Relaxed structures: CdTe/Zn0.375Mg0.625Te on CdTe(110)

Each layer is strained to the substrate's lattice, and an alloy is one quasirandom cell.

Bulk Zn0.375Mg0.625Te, strained in its (110) plane (10 Mg, 16 Te and 6 Zn atoms), relaxed in r2SCAN+rVV10:
32
Lattice="9.232 0 0 0 13.056 0 0 0 8.6932" pbc="T T T"
Mg 4.56 0.022 1.101
Zn 0.036 0.059 1.082
Te 2.303 4.927 1.08
Te 6.916 5.056 1.095
Zn 0.022 6.446 1.077
Zn 4.588 6.469 1.08
Te 2.202 11.499 1.097
Te 7.016 11.576 1.073
Te 0.079 1.695 3.194
Zn 2.267 3.294 3.221
Mg 6.938 3.27 3.239
Te 4.626 8.11 3.188
Mg 2.293 9.692 3.242
Mg 6.977 9.731 3.199
Te 4.516 1.786 3.272
Te 0.018 8.013 3.252
Mg 4.57 0.012 5.448
Te 2.215 4.841 5.425
Te 7.024 4.963 5.441
Zn 0.031 6.44 5.424
Mg 4.608 6.42 5.433
Te 2.304 11.4 5.445
Te 6.916 11.457 5.419
Mg 0.028 13.054 5.442
Te 4.519 1.787 7.616
Zn 2.272 3.297 7.627
Te 0.019 8.013 7.599
Mg 6.978 9.732 7.634
Te 0.082 1.702 7.674
Mg 6.94 3.273 7.65
Te 4.627 8.113 7.671
Mg 2.294 9.692 7.65

A superlattice of the two layers (32 Cd, 20 Mg, 64 Te and 12 Zn atoms), relaxed in r2SCAN:
128
Lattice="9.232 0 0 0 13.056 0 0 0 35.8503" pbc="T T T"
Cd 4.599 0.008 1.139
Te 2.301 4.811 1.06
Cd 0.012 6.491 1.125
Te 6.925 11.415 1.126
Cd 0.013 0.006 1.152
Te 6.921 4.873 1.2
Cd 4.594 6.488 1.155
Te 2.303 11.389 1.157
Cd 2.306 3.24 3.429
Te 0.001 8.13 3.441
Cd 6.92 9.774 3.445
Te 4.613 1.6 3.48
Te 9.231 1.603 3.487
Cd 6.921 3.235 3.5
Te 4.609 8.129 3.465
Cd 2.306 9.773 3.478
Te 2.305 4.869 5.75
Te 6.922 4.877 5.796
Cd 0 6.51 5.768
Cd 4.611 6.508 5.785
Te 2.305 11.393 5.791
Te 6.922 11.387 5.774
Cd 4.614 13.025 5.788
Cd 9.229 13.026 5.795
Te -0.001 1.606 8.102
Te 4.613 1.609 8.091
Cd 2.305 3.247 8.076
Cd 6.923 3.24 8.1
Te 4.613 8.13 8.102
Te 9.231 8.128 8.092
Cd 2.305 9.763 8.1
Cd 6.923 9.764 8.093
Te 2.306 4.864 10.401
Te 6.924 4.871 10.406
Cd 0.001 6.504 10.413
Cd 4.613 6.501 10.417
Te 2.306 11.398 10.406
Te 6.923 11.396 10.405
Cd -0.001 13.033 10.417
Cd 4.614 13.03 10.4
Te 0 1.594 12.74
Te 4.615 1.599 12.712
Cd 2.305 3.237 12.72
Cd 6.925 3.232 12.707
Te 0 8.13 12.732
Te 4.615 8.128 12.733
Cd 2.308 9.763 12.711
Cd 6.924 9.765 12.717
Te 2.304 4.872 15.033
Te 6.929 4.877 15.002
Te 2.309 11.378 15.03
Te 6.925 11.367 15.049
Cd 4.62 13.021 15.019
Cd 0.001 6.515 15.059
Cd 4.616 6.511 15.058
Cd 9.23 13.019 15.058
Te 4.62 1.641 17.302
Cd 6.945 3.267 17.324
Cd 2.293 9.747 17.344
Te 0.005 1.582 17.39
Cd 2.297 3.27 17.37
Te 0.007 8.063 17.437
Te 4.61 8.095 17.414
Cd 6.942 9.748 17.384
Zn 0.028 0.034 19.546
Mg 4.599 0.016 19.548
Te 6.922 5.088 19.509
Te 2.226 11.542 19.546
Te 2.31 5.018 19.628
Zn 0.017 6.488 19.589
Zn 4.601 6.509 19.551
Te 7.017 11.575 19.575
Te 0.084 1.722 21.623
Mg 6.949 3.297 21.649
Te 4.622 8.153 21.647
Te 4.531 1.816 21.69
Zn 2.277 3.32 21.709
Te 0.008 8.057 21.748
Mg 2.285 9.726 21.671
Mg 6.963 9.749 21.695
Mg 0.036 0.023 23.867
Mg 4.58 0.053 23.872
Te 2.219 4.863 23.906
Te 7.013 4.979 23.869
Zn 0.026 6.455 23.894
Mg 4.6 6.452 23.877
Te 2.315 11.434 23.875
Te 6.919 11.496 23.888
Te 0.081 1.716 26.108
Te 4.531 1.804 26.055
Zn 2.277 3.308 26.094
Mg 6.946 3.293 26.083
Te 0.011 8.048 26.054
Te 4.616 8.145 26.108
Mg 2.284 9.732 26.085
Mg 6.962 9.756 26.088
Mg 4.581 0.049 28.232
Zn 0.038 0.078 28.217
Te 2.309 4.953 28.224
Te 6.916 5.074 28.227
Zn 0.021 6.468 28.215
Zn 4.592 6.505 28.215
Te 2.218 11.53 28.228
Te 7.019 11.587 28.226
Te 0.081 1.727 30.317
Te 4.615 8.147 30.319
Te 4.532 1.812 30.404
Zn 2.278 3.315 30.359
Mg 6.946 3.302 30.381
Te 0.011 8.045 30.379
Mg 2.282 9.732 30.374
Mg 6.961 9.756 30.365
Mg 0.035 0.028 32.549
Zn 0.027 6.457 32.54
Mg 4.599 6.451 32.547
Mg 4.577 0.047 32.579
Te 2.223 4.866 32.557
Te 7.01 4.985 32.602
Te 2.31 11.448 32.576
Te 6.92 11.511 32.559
Te 0.006 8.117 34.641
Zn 2.28 3.286 34.729
Te 4.62 8.184 34.731
Mg 6.944 9.755 34.734
Te 0.077 1.746 34.754
Te 4.525 1.784 34.764
Mg 6.935 3.264 34.795
Mg 2.298 9.735 34.77
